Relaxed structures: Fm-3m Cu(110) on Fd-3m Gd2Ti2O7(110)

8 cells of Cu(110) on 1 of Gd2Ti2O7(110), with [001] along [1-10]; the film is strained by +0.4% and +0.4% in the plane and −0.1% along its normal. The learned potential PET-MAD placed the film on the substrate, for up to three pairs of terminations. DFT then relaxed up to 6 Å on each side of the interface, with the rest of the substrate held and the rest of the film rigid, and the same atoms of each slab alone.

The interface (Cu80Gd24O84Ti24), relaxed in r2SCAN+rVV10:
212
Lattice="7.1646 0 0 0 10.1322 0 0 0 48" pbc="T T F"
O 2.019 7.668 6.805
O 5.14 7.67 6.803
Gd 7.162 9.117 7.129
Ti 3.579 8.652 7.154
O 2.165 0.037 7.336
O 5.001 0.038 7.336
O 0.003 0.844 8.468
O 3.583 1.971 8.743
O -0.001 4.925 8.681
O 3.581 5.237 8.75
Ti 1.88 1.105 8.835
Ti 5.284 1.106 8.833
Gd 1.806 6.44 8.778
Gd 5.359 6.439 8.778
O 7.163 7.857 8.811
O 3.582 8.11 8.868
O 1.452 2.629 10.058
O 5.713 2.629 10.055
Ti 0 3.934 10.234
Gd 3.585 3.728 10.253
O 2.018 10.125 10.268
O 5.145 10.126 10.267
Ti 3.584 8.808 10.725
Gd 0.002 8.747 10.756
O 1.447 5.11 10.871
O 5.716 5.109 10.868
O 2.129 7.631 10.913
O 5.037 7.632 10.915
Gd 1.729 1.419 12.327
Gd 5.431 1.415 12.331
O 3.581 2.607 12.255
O 7.163 3.006 12.318
Ti 1.809 6.254 12.344
Ti 5.376 6.258 12.344
O 3.583 9.737 12.319
O 7.163 0.065 12.375
O 3.585 5.589 12.381
O 0 7.163 12.357
O 1.461 5.066 13.777
O 5.704 5.066 13.777
O 2.122 7.599 13.777
O 5.043 7.599 13.777
Ti 0 3.8 14.107
Gd 3.582 3.8 14.107
Gd 0 8.866 14.107
Ti 3.582 8.866 14.107
O 2.122 0 14.438
O 5.043 0 14.438
O 1.461 2.533 14.438
O 5.704 2.533 14.438
O 0 0.468 15.899
Ti 1.791 1.266 15.899
Ti 5.373 1.266 15.899
O 3.582 2.066 15.899
O 0 4.598 15.899
O 3.582 5.066 15.899
Gd 1.791 6.333 15.899
Gd 5.373 6.333 15.899
O 0 7.599 15.899
O 3.582 8.067 15.899
O 2.122 0 17.359
O 5.043 0 17.359
O 1.461 2.533 17.359
O 5.704 2.533 17.359
Ti 0 3.8 17.69
Gd 3.582 3.8 17.69
Gd 0 8.866 17.69
Ti 3.582 8.866 17.69
O 1.461 5.066 18.02
O 5.704 5.066 18.02
O 2.122 7.599 18.02
O 5.043 7.599 18.02
O 0 0 19.481
Gd 1.791 1.266 19.481
Gd 5.373 1.266 19.481
O 3.582 2.533 19.481
O 0 3.001 19.481
O 3.582 5.534 19.481
Ti 1.791 6.333 19.481
Ti 5.373 6.333 19.481
O 0 7.132 19.481
O 3.582 9.665 19.481
O 1.461 5.066 20.942
O 5.704 5.066 20.942
O 2.122 7.599 20.942
O 5.043 7.599 20.942
Ti 0 3.8 21.272
Gd 3.582 3.8 21.272
Gd 0 8.866 21.272
Ti 3.582 8.866 21.272
O 2.122 0 21.603
O 5.043 0 21.603
O 1.461 2.533 21.603
O 5.704 2.533 21.603
O 0 0.527 23.01
Ti 1.781 1.205 23.032
Ti 5.385 1.205 23.031
O 3.582 2.064 23.038
O 3.582 5.115 23.029
O 0 4.632 23.075
Gd 1.836 6.453 23.052
Gd 5.33 6.452 23.051
O 0 7.672 23.126
O 3.583 8.086 23.056
O 2.117 0.013 24.497
O 5.048 0.013 24.497
O 1.455 2.538 24.494
O 5.71 2.537 24.494
Ti 0 3.72 24.747
Gd 3.582 3.671 24.68
O 1.555 5.056 25.148
O 5.609 5.056 25.148
Gd 0 8.814 25.102
Ti 3.583 9.008 25.087
O 2.128 7.666 25.288
O 5.037 7.666 25.288
Ti 1.718 6.231 26.518
Ti 5.447 6.23 26.519
Gd 1.789 1.34 26.608
Gd 5.376 1.34 26.608
O 3.582 2.762 26.631
O 0 3.111 26.571
O 0 7.043 26.627
O 0 0.136 26.681
O 3.582 9.948 26.658
O 3.582 5.923 26.875
O 1.415 5.151 28.097
O 5.749 5.151 28.097
Gd 3.582 4.135 28.34
Ti 0 3.699 28.364
O 1.54 2.514 28.59
O 5.624 2.514 28.59
Cu 1.784 0.693 30.117
Cu 5.378 0.693 30.116
Cu 1.654 5.766 30.055
Cu 5.509 5.766 30.055
Cu 1.773 8.319 30.114
Cu 5.39 8.319 30.114
Cu 1.744 3.161 30.405
Cu 5.419 3.161 30.405
Cu 3.581 6.999 31.194
Cu 3.581 9.559 31.246
Cu 3.582 4.51 31.346
Cu 7.164 7.075 31.34
Cu 7.164 9.566 31.288
Cu 3.581 1.937 31.415
Cu -0.001 4.494 31.428
Cu 7.164 1.896 31.502
Cu 1.808 0.68 32.61
Cu 5.354 0.68 32.61
Cu 1.8 5.782 32.558
Cu 5.363 5.782 32.558
Cu 1.817 8.296 32.579
Cu 5.346 8.296 32.579
Cu 1.803 3.245 32.733
Cu 5.359 3.245 32.733
Cu 3.581 7.042 33.822
Cu 7.164 7.045 33.847
Cu 3.581 9.559 33.838
Cu 7.164 9.556 33.836
Cu 3.581 1.954 33.918
Cu 7.164 1.961 33.934
Cu 3.581 4.533 33.901
Cu 7.164 4.527 33.916
Cu 1.791 0.69 35.138
Cu 5.372 0.689 35.138
Cu 1.793 5.792 35.12
Cu 5.37 5.792 35.12
Cu 1.793 8.3 35.125
Cu 5.37 8.3 35.125
Cu 1.795 3.247 35.177
Cu 5.368 3.247 35.177
Cu 3.581 1.974 36.408
Cu 7.164 1.974 36.408
Cu 3.581 4.507 36.408
Cu 7.164 4.507 36.408
Cu 3.581 7.04 36.408
Cu 7.164 7.04 36.408
Cu 3.581 9.573 36.408
Cu 7.164 9.573 36.408
Cu 1.79 0.708 37.643
Cu 5.372 0.708 37.643
Cu 1.79 3.241 37.643
Cu 5.372 3.241 37.643
Cu 1.79 5.774 37.643
Cu 5.372 5.774 37.643
Cu 1.79 8.307 37.643
Cu 5.372 8.307 37.643
Cu 3.581 1.976 38.875
Cu 7.164 1.976 38.875
Cu 3.581 4.509 38.875
Cu 7.164 4.509 38.875
Cu 3.581 7.042 38.875
Cu 7.164 7.042 38.875
Cu 3.581 9.575 38.875
Cu 7.164 9.575 38.875
Cu 1.789 0.706 40.171
Cu 5.371 0.706 40.171
Cu 1.789 3.239 40.171
Cu 5.371 3.239 40.171
Cu 1.789 5.772 40.171
Cu 5.371 5.772 40.171
Cu 1.789 8.305 40.171
Cu 5.371 8.305 40.171
Cu 3.579 1.971 41.3
Cu 7.162 1.971 41.3
Cu 3.579 4.504 41.3
Cu 7.162 4.504 41.3
Cu 3.579 7.037 41.3
Cu 7.162 7.037 41.3
Cu 3.579 9.57 41.3
Cu 7.162 9.57 41.3

The strained slab of Fm-3m Cu(110) alone (Cu80), relaxed in r2SCAN+rVV10:
80
Lattice="7.1646 0 0 0 10.1322 0 0 0 25.6" pbc="T T F"
Cu 1.79 0.713 7.214
Cu 5.372 0.713 7.214
Cu 1.79 3.246 7.214
Cu 5.372 3.246 7.214
Cu 1.79 5.779 7.214
Cu 5.372 5.779 7.214
Cu 1.79 8.312 7.214
Cu 5.372 8.312 7.214
Cu 3.581 1.98 8.351
Cu 7.164 1.98 8.351
Cu 3.581 4.513 8.351
Cu 7.164 4.513 8.351
Cu 3.581 7.046 8.351
Cu 7.164 7.046 8.351
Cu 3.581 9.579 8.351
Cu 7.164 9.579 8.351
Cu 1.79 0.714 9.642
Cu 5.372 0.714 9.642
Cu 1.79 3.247 9.642
Cu 5.372 3.247 9.642
Cu 1.79 5.78 9.642
Cu 5.372 5.78 9.642
Cu 1.79 8.313 9.642
Cu 5.372 8.313 9.642
Cu 3.581 1.98 10.888
Cu 7.164 1.98 10.888
Cu 3.581 4.513 10.888
Cu 7.164 4.513 10.888
Cu 3.581 7.046 10.888
Cu 7.164 7.046 10.888
Cu 3.581 9.579 10.888
Cu 7.164 9.579 10.888
Cu 1.79 0.714 12.16
Cu 5.373 0.714 12.16
Cu 1.79 3.247 12.16
Cu 5.373 3.247 12.16
Cu 1.79 5.78 12.16
Cu 5.373 5.78 12.16
Cu 1.79 8.313 12.16
Cu 5.373 8.313 12.16
Cu 3.582 1.98 13.421
Cu 7.164 1.98 13.421
Cu 3.582 4.513 13.421
Cu 7.164 4.513 13.421
Cu 3.582 7.046 13.421
Cu 7.164 7.046 13.421
Cu 3.582 9.579 13.421
Cu 7.164 9.579 13.421
Cu 1.79 0.714 14.656
Cu 5.372 0.714 14.656
Cu 1.79 3.247 14.656
Cu 5.372 3.247 14.656
Cu 1.79 5.78 14.656
Cu 5.372 5.78 14.656
Cu 1.79 8.313 14.656
Cu 5.372 8.313 14.656
Cu 3.581 1.981 15.888
Cu 7.164 1.981 15.888
Cu 3.581 4.514 15.888
Cu 7.164 4.514 15.888
Cu 3.581 7.048 15.888
Cu 7.164 7.048 15.888
Cu 3.581 9.581 15.888
Cu 7.164 9.581 15.888
Cu 1.789 0.712 17.184
Cu 5.371 0.712 17.184
Cu 1.789 3.245 17.184
Cu 5.371 3.245 17.184
Cu 1.789 5.778 17.184
Cu 5.371 5.778 17.184
Cu 1.789 8.311 17.184
Cu 5.371 8.311 17.184
Cu 3.58 1.976 18.312
Cu 7.162 1.976 18.312
Cu 3.58 4.51 18.312
Cu 7.162 4.51 18.312
Cu 3.58 7.043 18.312
Cu 7.162 7.043 18.312
Cu 3.58 9.576 18.312
Cu 7.162 9.576 18.312
